Relaxed structures from a DFT study of Mo(N(CH3)2)3 adsorbed on Si-terminated tetragonal MoSi2(112)

They can include metastable forms and reference structures, such as a clean host or a free molecule. Learned potentials proposed many of the starting structures, and made any amorphous part.

A slab (C6H18Mo33N3Si80), relaxed in rev-vdW-DF2 with the first 64 atoms held:
140
Lattice="12.8556 0 0 -0.0108 12.8556 0 0 0 25" pbc="T T F"
Si 0.033 0.033 6
Si 6.461 0.033 6
Si 3.244 3.247 6
Si 9.672 3.247 6
Si 0.028 6.461 6
Si 6.456 6.461 6
Si 3.239 9.675 6
Si 9.667 9.675 6
Si 4.03 0.817 6.673
Si 10.458 0.817 6.673
Si 0.814 4.031 6.673
Si 7.242 4.031 6.673
Si 4.025 7.245 6.673
Si 10.453 7.245 6.673
Si 0.808 10.459 6.673
Si 7.236 10.459 6.673
Mo 1.63 1.631 7.321
Mo 8.058 1.631 7.321
Mo 4.841 4.845 7.321
Mo 11.269 4.845 7.321
Mo 1.624 8.059 7.321
Mo 8.052 8.059 7.321
Mo 4.836 11.273 7.321
Mo 11.263 11.273 7.321
Si 5.657 2.445 7.968
Si 12.085 2.445 7.968
Si 2.44 5.659 7.968
Si 8.868 5.659 7.968
Si 5.652 8.873 7.968
Si 12.079 8.873 7.968
Si 2.435 12.087 7.968
Si 8.863 12.087 7.968
Si 0.015 0.015 8.641
Si 6.443 0.015 8.641
Si 3.226 3.229 8.641
Si 9.654 3.229 8.641
Si 0.01 6.443 8.641
Si 6.438 6.443 8.641
Si 3.221 9.657 8.641
Si 9.649 9.657 8.641
Mo 4.042 0.829 9.289
Mo 10.47 0.829 9.289
Mo 0.826 4.043 9.289
Mo 7.253 4.043 9.289
Mo 4.037 7.257 9.289
Mo 10.465 7.257 9.289
Mo 0.82 10.471 9.289
Mo 7.248 10.471 9.289
Si 1.642 1.643 9.937
Si 8.069 1.643 9.937
Si 4.853 4.857 9.937
Si 11.281 4.857 9.937
Si 1.636 8.071 9.937
Si 8.064 8.071 9.937
Si 4.847 11.285 9.937
Si 11.275 11.285 9.937
Si 5.639 2.427 10.609
Si 12.066 2.427 10.609
Si 2.422 5.641 10.609
Si 8.85 5.641 10.609
Si 5.633 8.855 10.609
Si 12.061 8.855 10.609
Si 2.417 12.069 10.609
Si 8.845 12.069 10.609
Mo 0.021 0.02 11.249
Mo 6.449 6.45 11.246
Mo 6.454 0.021 11.26
Mo 3.241 3.238 11.281
Mo 9.655 3.234 11.261
Mo 0.018 6.453 11.262
Mo 3.227 9.658 11.269
Mo 9.66 9.668 11.256
Si 4.034 0.838 11.84
Si 10.437 0.81 11.84
Si 0.806 4.064 11.817
Si 10.447 7.253 11.849
Si 0.791 10.457 11.841
Si 7.237 10.459 11.848
Si 7.245 4.021 11.856
Si 4.028 7.238 11.858
Si 1.622 1.576 12.649
Si 4.834 4.83 12.605
Si 11.29 4.833 12.749
Si 1.654 8.036 12.749
Si 8.069 8.052 12.722
Si 4.855 11.272 12.726
Si 11.269 11.267 12.749
Si 8.049 1.653 12.79
Mo 12.041 2.389 13.146
Mo 5.603 2.41 13.202
Mo 2.421 5.621 13.19
Mo 8.851 5.626 13.152
Mo 12.045 8.827 13.175
Mo 5.617 8.851 13.162
Mo 2.386 12.046 13.165
Mo 8.817 12.048 13.176
Si 6.471 6.458 13.831
Si 0.021 12.84 13.846
Si 6.479 0.006 13.861
Si 9.666 3.244 13.857
Si 0.087 6.409 13.876
Si 9.693 9.629 13.855
Si 3.282 9.653 13.865
Si 0.995 3.688 14.167
Si 4.083 0.624 14.258
Si 10.472 0.709 14.311
Si 3.356 3.195 14.349
Si 10.56 7.007 14.319
Si 0.902 10.242 14.306
Si 7.312 10.257 14.326
Si 7.185 4.103 14.448
Si 4.12 7.13 14.456
Mo 4.927 4.876 15.113
N 3.527 3.415 16.238
N 7.026 4.206 16.261
N 4.221 6.953 16.269
H 6.863 2.094 16.364
H 1.881 4.741 16.409
H 7.721 6.206 16.406
H 2.113 6.737 16.373
H 6.206 7.682 16.427
H 4.9 1.823 16.493
C 4.078 2.31 17.027
C 7.263 2.929 16.954
C 2.374 3.941 16.974
C 7.748 5.269 16.974
C 2.939 7.15 16.967
C 5.269 7.684 16.995
H 8.35 2.764 17.077
H 8.811 4.993 17.114
H 2.749 8.231 17.108
H 3.299 1.553 17.241
H 1.636 3.14 17.176
H 4.973 8.739 17.151
H 2.7 4.356 17.943
H 4.464 2.687 17.991
H 6.796 2.931 17.953
H 7.294 5.432 17.967
H 2.957 6.671 17.959
H 5.439 7.218 17.981

A slab (C6H18Mo33N3Si80), relaxed in rev-vdW-DF2 with the first 64 atoms held:
140
Lattice="12.8556 0 0 -0.0108 12.8556 0 0 0 25" pbc="T T F"
Si 0.033 0.033 6
Si 6.461 0.033 6
Si 3.244 3.247 6
Si 9.672 3.247 6
Si 0.028 6.461 6
Si 6.456 6.461 6
Si 3.239 9.675 6
Si 9.667 9.675 6
Si 4.03 0.817 6.673
Si 10.458 0.817 6.673
Si 0.814 4.031 6.673
Si 7.242 4.031 6.673
Si 4.025 7.245 6.673
Si 10.453 7.245 6.673
Si 0.808 10.459 6.673
Si 7.236 10.459 6.673
Mo 1.63 1.631 7.321
Mo 8.058 1.631 7.321
Mo 4.841 4.845 7.321
Mo 11.269 4.845 7.321
Mo 1.624 8.059 7.321
Mo 8.052 8.059 7.321
Mo 4.836 11.273 7.321
Mo 11.263 11.273 7.321
Si 5.657 2.445 7.968
Si 12.085 2.445 7.968
Si 2.44 5.659 7.968
Si 8.868 5.659 7.968
Si 5.652 8.873 7.968
Si 12.079 8.873 7.968
Si 2.435 12.087 7.968
Si 8.863 12.087 7.968
Si 0.015 0.015 8.641
Si 6.443 0.015 8.641
Si 3.226 3.229 8.641
Si 9.654 3.229 8.641
Si 0.01 6.443 8.641
Si 6.438 6.443 8.641
Si 3.221 9.657 8.641
Si 9.649 9.657 8.641
Mo 4.042 0.829 9.289
Mo 10.47 0.829 9.289
Mo 0.826 4.043 9.289
Mo 7.253 4.043 9.289
Mo 4.037 7.257 9.289
Mo 10.465 7.257 9.289
Mo 0.82 10.471 9.289
Mo 7.248 10.471 9.289
Si 1.642 1.643 9.937
Si 8.069 1.643 9.937
Si 4.853 4.857 9.937
Si 11.281 4.857 9.937
Si 1.636 8.071 9.937
Si 8.064 8.071 9.937
Si 4.847 11.285 9.937
Si 11.275 11.285 9.937
Si 5.639 2.427 10.609
Si 12.066 2.427 10.609
Si 2.422 5.641 10.609
Si 8.85 5.641 10.609
Si 5.633 8.855 10.609
Si 12.061 8.855 10.609
Si 2.417 12.069 10.609
Si 8.845 12.069 10.609
Mo 3.241 3.228 11.249
Mo 0.021 0.017 11.275
Mo 6.453 0.025 11.256
Mo 9.662 3.237 11.257
Mo 6.438 6.448 11.276
Mo 0.028 6.457 11.279
Mo 3.227 9.662 11.253
Mo 9.649 9.669 11.253
Si 4.026 0.815 11.848
Si 10.446 0.821 11.845
Si 0.817 4.029 11.842
Si 7.235 4.025 11.845
Si 4.023 7.237 11.842
Si 10.439 7.265 11.845
Si 7.228 10.462 11.85
Si 0.807 10.454 11.851
Si 1.632 8.045 12.611
Si 1.652 1.629 12.742
Si 8.067 1.628 12.742
Si 4.842 4.846 12.748
Si 11.28 4.833 12.726
Si 8.067 8.058 12.749
Si 4.846 11.265 12.72
Si 11.275 11.261 12.726
Mo 5.613 2.403 13.174
Mo 12.042 2.411 13.171
Mo 2.423 5.609 13.18
Mo 8.829 5.618 13.164
Mo 5.605 8.842 13.166
Mo 12.052 8.853 13.18
Mo 2.399 12.042 13.17
Mo 8.825 12.041 13.177
Si 3.268 3.21 13.85
Si 3.195 9.619 13.84
Si 0.059 0.009 13.868
Si 9.675 3.212 13.857
Si 6.454 6.447 13.871
Si 0.096 6.465 13.921
Si 9.703 9.634 13.86
Si 6.469 12.842 13.852
Si 4.104 0.616 14.327
Si 10.519 0.639 14.318
Si 0.881 3.85 14.296
Si 7.258 3.907 14.317
Si 10.56 7.007 14.285
Si 7.307 10.253 14.326
Si 4.028 7.171 14.408
Si 0.808 10.377 14.441
Mo 1.572 7.997 15.21
H 12.339 5.586 16.164
N 3.724 7.392 16.187
N 0.974 10.209 16.242
H 4.569 9.329 16.341
H 3.103 5.378 16.407
H 2.919 11.035 16.382
H 11.817 9.59 16.482
C 3.733 6.112 16.926
N 0.728 7.165 16.865
C 4.509 8.397 16.918
C 12.533 10.284 16.944
C 1.969 11.036 16.934
H 12.124 11.31 16.884
H 4.765 5.717 16.987
H 1.627 12.086 17.009
C 12.717 6.023 17.097
H 5.542 8.039 17.086
H 0.399 5.227 17.652
H 11.844 6.313 17.717
H 3.358 6.256 17.949
H 4.047 8.599 17.899
H 12.655 10.028 18.006
H 2.139 10.655 17.955
H 1.801 8.537 18.076
C 1.102 7.698 18.168
H 0.208 8.039 18.725
H 1.575 6.916 18.794
